Relaxed surfaces of Ta2CN (P4/mmm)

Miller indices refer to the conventional cell with roughly a = 3.1 Å, c = 4.4 Å. A slab's termination, or an adsorbate's site, needn't be the most stable one. Unless it was free, the lattice is the bulk crystal's, which may come from another functional.

A (001) slab (2 C, 2 N and 4 Ta atoms), relaxed in RPBE with the first 4 atoms held:
8
Lattice="3.1563 0 0 0 3.1563 0 0 0 21.6066" pbc="T T F"
N 1.578 1.578 6.098
Ta 0 0 6.351
C 0 0 8.436
Ta 1.578 1.578 8.436
Ta 0 0 10.7
N 1.578 1.578 10.664
Ta 1.578 1.578 12.786
C 0 0 13.033

A (001) slab with N added as an adsorbate (8 C, 9 N and 16 Ta atoms), relaxed in RPBE with the first 16 atoms held:
33
Lattice="6.3126 0 0 0 6.3126 0 0 0 21.6066" pbc="T T F"
N 1.578 1.578 6.098
N 4.734 1.578 6.098
N 1.578 4.734 6.098
N 4.734 4.734 6.098
Ta 0 0 6.351
Ta 3.156 0 6.351
Ta 0 3.156 6.351
Ta 3.156 3.156 6.351
C 0 0 8.436
C 3.156 0 8.436
Ta 1.578 1.578 8.436
Ta 4.734 1.578 8.436
C 0 3.156 8.436
C 3.156 3.156 8.436
Ta 1.578 4.734 8.436
Ta 4.734 4.734 8.436
Ta 3.083 0 10.626
Ta 3.184 3.156 10.639
Ta 0.043 0 10.713
N 4.736 1.537 10.652
N 1.594 1.62 10.67
Ta 6.309 3.156 10.732
N 1.594 4.693 10.67
N 4.736 4.776 10.652
C 3.217 0 12.849
Ta 4.704 1.599 12.765
Ta 4.704 4.714 12.765
Ta 1.562 1.592 12.862
Ta 1.562 4.72 12.862
C 3.115 3.156 12.981
C 6.3 3.156 13.111
C 6.146 0 13.489
N 0.973 0 14.194

A (001) slab with N added as an adsorbate (8 C, 9 N and 16 Ta atoms), relaxed in RPBE with the first 16 atoms held:
33
Lattice="6.3126 0 0 0 6.3126 0 0 0 21.6066" pbc="T T F"
N 1.578 1.578 6.098
N 4.734 1.578 6.098
N 1.578 4.734 6.098
N 4.734 4.734 6.098
Ta 0 0 6.351
Ta 3.156 0 6.351
Ta 0 3.156 6.351
Ta 3.156 3.156 6.351
C 0 0 8.436
C 3.156 0 8.436
Ta 1.578 1.578 8.436
Ta 4.734 1.578 8.436
C 0 3.156 8.436
C 3.156 3.156 8.436
Ta 1.578 4.734 8.436
Ta 4.734 4.734 8.436
N 4.776 4.776 10.637
Ta 0.015 0.015 10.704
Ta 3.131 0.001 10.675
N 1.606 1.606 10.69
N 4.724 1.562 10.677
Ta 0.001 3.131 10.675
Ta 3.204 3.204 10.705
N 1.562 4.724 10.677
Ta 4.638 4.638 12.738
Ta 1.618 1.618 12.838
Ta 4.649 1.634 12.799
Ta 1.634 4.649 12.799
C 6.301 6.301 12.883
C 6.286 3.179 12.993
C 3.179 6.286 12.993
C 3.126 3.126 13.136
N 0.361 0.361 14.112

A (001) slab (8 C, 8 N and 16 Ta atoms), relaxed in RPBE with the first 16 atoms held:
32
Lattice="6.3126 0 0 0 6.3126 0 0 0 21.6066" pbc="T T F"
N 1.578 1.578 6.098
N 4.734 1.578 6.098
N 1.578 4.734 6.098
N 4.734 4.734 6.098
Ta 0 0 6.351
Ta 3.156 0 6.351
Ta 0 3.156 6.351
Ta 3.156 3.156 6.351
C 0 0 8.436
C 3.156 0 8.436
Ta 1.578 1.578 8.436
Ta 4.734 1.578 8.436
C 0 3.156 8.436
C 3.156 3.156 8.436
Ta 1.578 4.734 8.436
Ta 4.734 4.734 8.436
Ta 0 0 10.691
Ta 3.154 0 10.689
N 1.577 1.578 10.664
N 4.732 1.579 10.666
Ta 0 3.156 10.687
Ta 3.152 3.156 10.684
N 1.577 4.734 10.664
N 4.732 4.733 10.666
Ta 1.574 1.577 12.784
Ta 4.732 1.577 12.785
Ta 1.574 4.736 12.784
Ta 4.732 4.736 12.785
C 3.153 0 13.033
C 6.309 0 13.035
C 3.153 3.156 13.027
C 6.31 3.156 13.031

A (110) slab (4 C, 4 N and 8 Ta atoms), relaxed in RPBE with the first 8 atoms held:
16
Lattice="4.4711 0 0 0 4.4637 0 0 0 21.5955" pbc="T T F"
N 0 0 9.682
Ta 2.236 0 9.682
Ta 0 2.232 9.682
C 2.236 2.232 9.682
Ta 0 0 11.914
C 2.236 0 11.914
N 0 2.232 11.914
Ta 2.236 2.232 11.914
C 2.236 0 7.27
N 0 2.232 7.399
Ta 0 0 7.591
Ta 2.236 2.232 7.58
Ta 2.236 0 14.015
Ta 0 2.232 14.005
N 0 0 14.196
C 2.236 2.232 14.326

A (110) slab (4 C, 4 N and 8 Ta atoms), relaxed in RPBE with the first 8 atoms held:
16
Lattice="4.4711 0 0 0 4.4637 0 0 0 21.5955" pbc="T T F"
C 2.236 0 6.02
N 0 2.232 6.149
Ta 0 0 6.341
Ta 2.236 2.232 6.33
N 0 0 8.432
Ta 2.236 0 8.432
Ta 0 2.232 8.432
C 2.236 2.232 8.432
C 2.236 0 10.671
N 0 2.232 10.669
Ta 2.236 2.232 10.661
Ta 0 0 10.776
Ta 2.236 0 12.792
Ta 0 2.232 12.778
N 0 0 13.01
C 2.236 2.232 13.1

A (110) slab with N added as an adsorbate (8 C, 9 N and 16 Ta atoms), relaxed in RPBE with the first 16 atoms held:
33
Lattice="4.4711 4.4637 0 -4.4711 4.4637 0 0 0 21.5955" pbc="T T F"
C -2.236 4.464 6.02
C 2.236 4.464 6.02
N 0 2.232 6.149
N 0 6.696 6.149
Ta 0 0 6.341
Ta -2.236 2.232 6.33
Ta 2.236 2.232 6.33
Ta 0 4.464 6.341
N 0 0 8.432
C -2.236 2.232 8.432
Ta 0 2.232 8.432
C 2.236 2.232 8.432
Ta -2.236 4.464 8.432
N 0 4.464 8.432
Ta 2.236 4.464 8.432
Ta 0 6.696 8.432
Ta -2.218 2.26 10.611
Ta -4.422 4.486 10.634
Ta -2.261 6.655 10.623
N -0.016 2.246 10.708
C -2.216 4.451 10.677
C 2.244 4.452 10.677
N -0.003 6.698 10.685
Ta -0.021 4.463 10.902
Ta 2.273 4.495 12.776
Ta 0.028 6.605 12.792
N -0.031 8.882 12.755
Ta 0.009 2.295 12.889
Ta -2.267 4.488 12.874
C -2.198 2.266 13.026
N 0.026 4.449 13.19
C -2.049 6.822 13.569
N 1.516 1.575 14.2

A (110) slab with N added as an adsorbate (8 C, 9 N and 16 Ta atoms), relaxed in RPBE with the first 16 atoms held:
33
Lattice="4.4711 4.4637 0 -4.4711 4.4637 0 0 0 21.5955" pbc="T T F"
C -2.236 4.464 6.02
C 2.236 4.464 6.02
N 0 2.232 6.149
N 0 6.696 6.149
Ta 0 0 6.341
Ta -2.236 2.232 6.33
Ta 2.236 2.232 6.33
Ta 0 4.464 6.341
N 0 0 8.432
C -2.236 2.232 8.432
Ta 0 2.232 8.432
C 2.236 2.232 8.432
Ta -2.236 4.464 8.432
N 0 4.464 8.432
Ta 2.236 4.464 8.432
Ta 0 6.696 8.432
Ta -2.225 2.232 10.587
N -0.012 2.232 10.68
Ta 2.228 2.232 10.651
C -2.24 4.454 10.667
C 2.231 4.473 10.667
N 0.012 6.696 10.681
Ta 0.001 0.01 10.789
Ta 0.001 4.454 10.789
Ta -2.198 4.407 12.776
Ta 2.273 4.52 12.776
Ta -0.049 6.696 12.801
Ta -0.02 2.232 12.855
C -2.231 2.232 12.989
N -4.432 4.474 13.001
N 0.039 4.453 13.001
C -2.002 6.696 13.658
N 1.424 2.232 14.405

A (110) slab (8 C, 8 N and 16 Ta atoms), relaxed in RPBE with the first 16 atoms held:
32
Lattice="4.4711 4.4637 0 -4.4711 4.4637 0 0 0 21.5955" pbc="T T F"
C -2.236 4.464 6.02
C 2.236 4.464 6.02
N 0 2.232 6.149
N 0 6.696 6.149
Ta 0 0 6.341
Ta -2.236 2.232 6.33
Ta 2.236 2.232 6.33
Ta 0 4.464 6.341
N 0 0 8.432
C -2.236 2.232 8.432
Ta 0 2.232 8.432
C 2.236 2.232 8.432
Ta -2.236 4.464 8.432
N 0 4.464 8.432
Ta 2.236 4.464 8.432
Ta 0 6.696 8.432
Ta -2.236 2.232 10.63
Ta 2.236 2.231 10.631
Ta 0 0 10.665
N -0.001 2.238 10.682
C -2.239 4.463 10.674
C 2.239 4.464 10.674
N 0 6.69 10.682
Ta 0 4.465 10.852
Ta 0 2.325 12.78
Ta -2.201 4.463 12.782
Ta 2.202 4.463 12.78
Ta 0 6.601 12.78
N 0 8.926 12.843
C -2.235 2.231 13.079
C 2.235 2.231 13.079
N 0 4.463 13.142
